Relaxed structures: Pnma Sr2Sn(100) on I-42d CuGaSe2(103)

2 cells of Sr2Sn(100) on 2 of CuGaSe2(103), with [010] along [010]; the film is strained by +4.6% and −0.3% in the plane and −2.9% along its normal. The learned potential PET-MAD placed the film on the substrate, for up to three pairs of terminations. DFT then relaxed up to 6 Å on each side of the interface, with the rest of the substrate held and the rest of the film rigid, and the same atoms of each slab alone.

The interface (32 Cu, 32 Ga, 64 Se, 24 Sn and 48 Sr atoms), relaxed in r2SCAN+rVV10:
200
Lattice="5.5943 0 0 0 20.0888 0 0 0 61.44" pbc="T T F"
Se 3.852 9.321 6.747
Se 1.055 19.365 6.747
Se 4.085 5.571 7.386
Se 1.288 15.615 7.386
Cu 2.649 0.664 7.458
Cu 5.447 10.708 7.458
Cu 5.125 7.651 7.854
Cu 2.328 17.696 7.854
Ga 5.162 3.937 8.556
Ga 2.365 13.981 8.556
Se 4.246 1.71 8.655
Se 1.448 11.754 8.655
Ga 2.873 9.735 8.858
Ga 0.076 19.779 8.858
Se 1.408 7.808 9.288
Se 4.205 17.852 9.288
Cu 3.032 5.923 9.501
Cu 0.235 15.968 9.501
Se 1.428 4.074 10.059
Se 4.225 14.119 10.059
Cu 2.714 2.082 10.492
Cu 5.512 12.126 10.492
Se 1.384 0.133 10.871
Se 4.181 10.177 10.871
Ga 0.028 8.256 11.217
Ga 2.825 18.3 11.217
Se 4.163 6.341 11.598
Se 1.366 16.385 11.598
Ga 0 4.428 12.002
Ga 2.797 14.472 12.002
Se 4.196 2.483 12.375
Se 1.399 12.527 12.375
Cu 0 0.574 12.771
Cu 2.797 10.618 12.771
Se 1.42 8.691 13.155
Se 4.217 18.736 13.155
Cu 2.797 6.765 13.54
Cu 0 16.809 13.54
Se 1.399 4.856 13.936
Se 4.196 14.9 13.936
Ga 2.797 2.911 14.308
Ga 0 12.955 14.308
Se 1.377 0.984 14.692
Se 4.174 11.028 14.692
Ga 0 9.101 15.077
Ga 2.797 19.146 15.077
Se 4.196 7.157 15.449
Se 1.399 17.201 15.449
Cu 0 5.248 15.845
Cu 2.797 15.292 15.845
Se 4.217 3.321 16.23
Se 1.42 13.365 16.23
Cu 0 1.394 16.614
Cu 2.797 11.438 16.614
Se 1.399 9.53 17.01
Se 4.196 19.574 17.01
Ga 2.797 7.585 17.383
Ga 0 17.629 17.383
Se 1.377 5.658 17.767
Se 4.174 15.702 17.767
Ga 2.797 3.731 18.151
Ga 0 13.775 18.151
Se 1.399 1.786 18.524
Se 4.196 11.83 18.524
Cu 0 9.921 18.92
Cu 2.797 19.966 18.92
Se 4.217 7.995 19.304
Se 1.42 18.039 19.304
Cu 0 6.068 19.689
Cu 2.797 16.112 19.689
Se 4.196 4.159 20.085
Se 1.399 14.203 20.085
Ga 0 2.214 20.457
Ga 2.797 12.258 20.457
Se 4.174 0.287 20.841
Se 1.377 10.331 20.841
Ga 2.797 8.405 21.226
Ga 0 18.449 21.226
Se 1.399 6.46 21.598
Se 4.196 16.504 21.598
Cu 2.797 4.551 21.994
Cu 0 14.595 21.994
Se 1.42 2.624 22.379
Se 4.217 12.668 22.379
Cu 2.797 0.697 22.763
Cu 0 10.741 22.763
Se 4.196 8.832 23.159
Se 1.399 18.877 23.159
Ga 0 6.888 23.532
Ga 2.797 16.932 23.532
Se 4.174 4.961 23.916
Se 1.377 15.005 23.916
Ga 0 3.034 24.3
Ga 2.797 13.078 24.3
Se 4.196 1.089 24.673
Se 1.399 11.133 24.673
Cu 2.797 9.225 25.069
Cu 0 19.269 25.069
Se 1.409 7.282 25.434
Se 4.319 17.308 25.376
Cu 5.568 15.313 25.826
Cu 2.841 5.376 25.888
Se 1.484 3.44 26.216
Se 4.103 13.477 26.29
Ga 5.517 11.532 26.616
Ga 2.91 1.506 26.684
Se 1.536 19.616 26.933
Se 4.016 9.627 27.028
Ga 5.351 7.618 27.153
Ga 2.924 17.645 27.29
Se 1.403 15.885 27.643
Se 4.149 5.696 27.912
Cu 2.492 13.783 28.062
Cu 0.207 3.902 28.189
Se 4.595 1.817 28.455
Se 0.984 11.976 28.715
Cu 2.452 10.026 28.848
Cu 0.337 19.904 28.988
Se 1.061 8.018 29.108
Se 4.481 17.968 29.251
Se 1.973 4.045 30.016
Ga 2.674 6.542 30.037
Se 3.499 14.248 30.221
Sr 0.609 15.383 30.428
Ga 3.661 2.173 30.647
Ga 2.461 18.199 30.653
Se 1.854 0.487 30.786
Ga 4.805 12.32 30.792
Sr 5.208 5.381 31.027
Se 3.468 10.328 30.987
Sr 0.608 9.507 31.608
Sr 5.187 19.163 32.119
Sn 2.719 7.095 32.774
Sn 4.92 2.288 33.019
Sn 2.373 17.28 33.139
Sn 0.23 12.453 33.23
Sr 2.961 14.047 33.236
Sr 2.228 3.92 33.336
Sr 3.054 10.305 34.224
Sr 2.359 0.27 34.51
Sr 5.334 6.521 34.89
Sr 5.383 16.319 34.987
Sr 5.226 2.595 36.198
Sr 5.402 12.595 36.319
Sn 2.514 4.375 36.837
Sn 5.308 9.399 36.793
Sn 2.514 14.419 36.837
Sn 5.308 19.444 36.793
Sr 2.51 7.637 37.519
Sr 2.51 17.681 37.519
Sr 2.515 1.474 38.699
Sr 2.515 11.519 38.699
Sr 5.313 5.252 39.006
Sr 5.313 15.296 39.006
Sr 5.312 9.137 40.191
Sr 5.312 19.181 40.191
Sn 5.312 2.353 40.872
Sn 2.513 7.377 40.908
Sn 5.312 12.398 40.872
Sn 2.513 17.422 40.908
Sr 2.516 4.115 41.589
Sr 2.516 14.16 41.589
Sr 2.512 0.232 42.775
Sr 2.512 10.276 42.775
Sr 5.309 6.498 43.08
Sr 5.309 16.542 43.08
Sr 5.309 2.616 44.259
Sr 5.309 12.66 44.259
Sn 5.308 9.399 44.941
Sn 5.308 19.444 44.941
Sn 2.514 4.375 44.985
Sn 2.514 14.419 44.985
Sr 2.51 7.637 45.667
Sr 2.51 17.681 45.667
Sr 2.515 1.474 46.847
Sr 2.515 11.519 46.847
Sr 5.313 5.252 47.154
Sr 5.313 15.296 47.154
Sr 5.312 9.137 48.339
Sr 5.312 19.181 48.339
Sn 5.312 2.353 49.02
Sn 5.312 12.398 49.02
Sn 2.513 7.377 49.055
Sn 2.513 17.422 49.055
Sr 2.516 4.115 49.737
Sr 2.516 14.16 49.737
Sr 2.518 0.216 50.958
Sr 2.518 10.261 50.958
Sr 5.316 6.518 51.349
Sr 5.316 16.562 51.349
Sr 5.313 2.734 52.383
Sr 5.313 12.778 52.383
Sn 2.517 4.31 53.053
Sn 2.517 14.355 53.053
Sn 5.312 9.482 53.438
Sn 5.312 19.527 53.438
Sr 2.513 7.377 54.072
Sr 2.513 17.422 54.072
Sr 2.513 1.377 54.757
Sr 2.513 11.421 54.757

The strained slab of Pnma Sr2Sn(100) alone (24 Sn and 48 Sr atoms), relaxed in r2SCAN+rVV10:
72
Lattice="5.5943 0 0 0 20.0888 0 0 0 38.4" pbc="T T F"
Sr 5.357 5.331 7.372
Sr 5.348 15.378 7.375
Sr 5.357 9.36 8.032
Sr 5.355 19.405 8.041
Sn 2.56 7.256 8.669
Sn 2.556 17.301 8.676
Sn 5.357 2.402 9.104
Sn 5.352 12.444 9.101
Sr 2.559 3.976 9.737
Sr 2.555 14.018 9.737
Sr 2.558 0.185 10.743
Sr 2.563 10.224 10.739
Sr 5.356 6.491 11.15
Sr 5.352 16.536 11.152
Sr 5.356 2.576 12.422
Sr 5.356 12.619 12.42
Sn 2.559 4.347 13.101
Sn 5.354 9.371 13.057
Sn 2.559 14.391 13.101
Sn 5.354 19.416 13.057
Sr 2.555 7.609 13.783
Sr 2.555 17.654 13.783
Sr 2.561 1.447 14.963
Sr 2.561 11.491 14.963
Sr 5.358 5.224 15.27
Sr 5.358 15.268 15.27
Sr 5.358 9.109 16.455
Sr 5.358 19.154 16.455
Sn 5.358 2.326 17.136
Sn 5.358 12.37 17.136
Sn 2.558 7.349 17.172
Sn 2.558 17.394 17.172
Sr 2.562 4.087 17.853
Sr 2.562 14.132 17.853
Sr 2.557 0.204 19.039
Sr 2.557 10.248 19.039
Sr 5.354 6.47 19.344
Sr 5.354 16.514 19.344
Sr 5.354 2.588 20.524
Sr 5.354 12.632 20.524
Sn 2.559 4.347 21.249
Sn 5.354 9.371 21.205
Sn 2.559 14.391 21.249
Sn 5.354 19.416 21.205
Sr 2.555 7.609 21.931
Sr 2.555 17.654 21.931
Sr 2.561 1.447 23.111
Sr 2.561 11.491 23.111
Sr 5.358 5.224 23.418
Sr 5.358 15.268 23.418
Sr 5.358 9.109 24.603
Sr 5.358 19.154 24.603
Sn 5.358 2.326 25.284
Sn 2.558 7.349 25.32
Sn 5.358 12.37 25.284
Sn 2.558 17.394 25.32
Sr 2.562 4.087 26.001
Sr 2.562 14.132 26.001
Sr 2.563 0.189 27.223
Sr 2.563 10.233 27.223
Sr 5.362 6.49 27.614
Sr 5.362 16.534 27.614
Sr 5.359 2.706 28.647
Sr 5.359 12.751 28.647
Sn 2.563 4.282 29.317
Sn 2.563 14.327 29.317
Sn 5.358 9.454 29.702
Sn 5.358 19.499 29.702
Sr 2.559 7.349 30.336
Sr 2.559 17.394 30.336
Sr 2.559 1.349 31.021
Sr 2.559 11.393 31.021

The interface (32 Cu, 32 Ga, 64 Se, 24 Sn and 48 Sr atoms), relaxed in r2SCAN+rVV10:
200
Lattice="5.5943 0 0 0 20.0888 0 0 0 64" pbc="T T F"
Se 4.053 0.865 7.606
Se 1.255 10.91 7.606
Se 1.378 7.05 8.45
Se 4.175 17.095 8.45
Ga 2.309 9.265 8.697
Ga 5.106 19.309 8.697
Se 1.384 3.21 9.359
Se 4.181 13.255 9.359
Ga 2.435 5.297 9.615
Ga 5.233 15.341 9.615
Cu 2.961 1.285 9.661
Cu 0.164 11.33 9.661
Se 4.207 9.44 10.174
Se 1.41 19.485 10.174
Cu 0.094 7.519 10.445
Cu 2.891 17.563 10.445
Se 4.308 5.599 11.02
Se 1.51 15.644 11.02
Ga 0.019 3.526 11.315
Ga 2.817 13.57 11.315
Se 4.153 1.66 11.729
Se 1.356 11.704 11.729
Ga 2.824 9.808 12.12
Ga 0.027 19.852 12.12
Se 1.391 7.875 12.466
Se 4.189 17.919 12.466
Cu 2.785 5.951 12.854
Cu 5.582 15.996 12.854
Se 1.42 4.018 13.267
Se 4.217 14.062 13.267
Cu 2.797 2.091 13.651
Cu 0 12.135 13.651
Se 1.399 0.182 14.047
Se 4.196 10.226 14.047
Ga 0 8.282 14.42
Ga 2.797 18.326 14.42
Se 4.174 6.355 14.804
Se 1.377 16.399 14.804
Ga 0 4.428 15.188
Ga 2.797 14.472 15.188
Se 4.196 2.483 15.561
Se 1.399 12.527 15.561
Cu 0 0.574 15.957
Cu 2.797 10.618 15.957
Se 1.42 8.691 16.341
Se 4.217 18.736 16.341
Cu 2.797 6.765 16.726
Cu 0 16.809 16.726
Se 1.399 4.856 17.122
Se 4.196 14.9 17.122
Ga 2.797 2.911 17.494
Ga 0 12.955 17.494
Se 1.377 0.984 17.878
Se 4.174 11.028 17.878
Ga 0 9.101 18.263
Ga 2.797 19.146 18.263
Se 4.196 7.157 18.635
Se 1.399 17.201 18.635
Cu 0 5.248 19.031
Cu 2.797 15.292 19.031
Se 4.217 3.321 19.416
Se 1.42 13.365 19.416
Cu 0 1.394 19.8
Cu 2.797 11.438 19.8
Se 1.399 9.53 20.196
Se 4.196 19.574 20.196
Ga 2.797 7.585 20.569
Ga 0 17.629 20.569
Se 1.377 5.658 20.953
Se 4.174 15.702 20.953
Ga 2.797 3.731 21.337
Ga 0 13.775 21.337
Se 1.399 1.786 21.71
Se 4.196 11.83 21.71
Cu 0 9.921 22.106
Cu 2.797 19.966 22.106
Se 4.217 7.995 22.49
Se 1.42 18.039 22.49
Cu 0 6.068 22.875
Cu 2.797 16.112 22.875
Se 4.196 4.159 23.271
Se 1.399 14.203 23.271
Ga 0 2.214 23.643
Ga 2.797 12.258 23.643
Se 4.174 0.287 24.027
Se 1.377 10.331 24.027
Ga 2.797 8.405 24.412
Ga 0 18.449 24.412
Se 1.399 6.46 24.784
Se 4.196 16.504 24.784
Cu 2.797 4.551 25.18
Cu 0 14.595 25.18
Se 1.42 2.624 25.565
Se 4.217 12.668 25.565
Cu 2.797 0.697 25.949
Cu 0 10.741 25.949
Se 4.196 8.832 26.345
Se 1.399 18.877 26.345
Ga 0.006 6.865 26.733
Ga 2.8 16.94 26.71
Se 4.165 4.949 27.113
Se 1.331 15.029 27.104
Ga 2.729 13.112 27.427
Ga 5.591 3.023 27.491
Se 1.35 11.151 27.84
Se 4.183 1.085 27.937
Cu 2.701 9.201 28.153
Cu 0.017 19.266 28.296
Se 4.296 17.258 28.55
Se 1.442 7.267 28.611
Cu 2.997 5.487 29.179
Cu 0.173 15.352 29.194
Se 1.489 3.543 29.361
Se 4.059 13.533 29.441
Ga 5.442 11.497 29.701
Ga 2.797 1.596 29.928
Se 3.98 9.611 30.131
Se 1.367 19.705 30.286
Cu 1.948 13.869 30.64
Ga 3.283 18.143 30.585
Ga 0.313 8.019 30.707
Cu 5.273 3.688 30.789
Se 4.514 5.885 31.023
Se 1.4 16.121 31.134
Se 0.808 12.085 31.821
Se 4.076 2.131 32.006
Cu 5.215 18.55 32.031
Sr 4.182 15.552 32.156
Cu 0.624 9.639 32.523
Sr 2.883 7.65 32.611
Sr 3.556 11.345 32.777
Sr 2.664 19.831 33.269
Sr 5.518 4.947 33.898
Sn 2.749 3.107 34.328
Sn 0.083 8.354 34.639
Sn 5.581 18.378 34.569
Sn 3.452 13.657 34.903
Sr 0.654 15.209 35.052
Sr 0.047 1.262 35.997
Sr 0.474 11.419 36.033
Sr 2.942 7.61 36.533
Sr 3.091 17.51 36.555
Sr 3.061 3.707 37.586
Sr 3.126 13.726 38.049
Sn 3.075 0.457 38.407
Sn 3.075 10.502 38.407
Sn 0.281 5.477 38.451
Sn 0.281 15.521 38.451
Sr 0.277 8.739 39.133
Sr 0.277 18.784 39.133
Sr 0.282 2.577 40.313
Sr 0.282 12.621 40.313
Sr 3.08 6.354 40.62
Sr 3.08 16.398 40.62
Sr 3.079 0.195 41.805
Sr 3.079 10.239 41.805
Sn 3.079 3.456 42.486
Sn 0.28 8.48 42.521
Sn 3.079 13.5 42.486
Sn 0.28 18.524 42.521
Sr 0.283 5.218 43.203
Sr 0.283 15.262 43.203
Sr 0.279 1.334 44.389
Sr 0.279 11.379 44.389
Sr 3.075 7.6 44.694
Sr 3.075 17.645 44.694
Sr 3.076 3.718 45.873
Sr 3.076 13.762 45.873
Sn 3.075 0.457 46.555
Sn 0.281 5.477 46.599
Sn 3.075 10.502 46.555
Sn 0.281 15.521 46.599
Sr 0.277 8.739 47.281
Sr 0.277 18.784 47.281
Sr 0.282 2.577 48.461
Sr 0.282 12.621 48.461
Sr 3.08 6.354 48.768
Sr 3.08 16.398 48.768
Sr 3.079 0.195 49.953
Sr 3.079 10.239 49.953
Sn 3.079 3.456 50.634
Sn 3.079 13.5 50.634
Sn 0.28 8.48 50.669
Sn 0.28 18.524 50.669
Sr 0.283 5.218 51.351
Sr 0.283 15.262 51.351
Sr 0.284 1.319 52.572
Sr 0.284 11.363 52.572
Sr 3.083 7.62 52.963
Sr 3.083 17.665 52.963
Sr 3.08 3.837 53.997
Sr 3.08 13.881 53.997
Sn 0.284 5.413 54.667
Sn 0.284 15.457 54.667
Sn 3.079 0.54 55.052
Sn 3.079 10.585 55.052
Sr 0.28 8.48 55.686
Sr 0.28 18.524 55.686
Sr 0.28 2.479 56.371
Sr 0.28 12.524 56.371
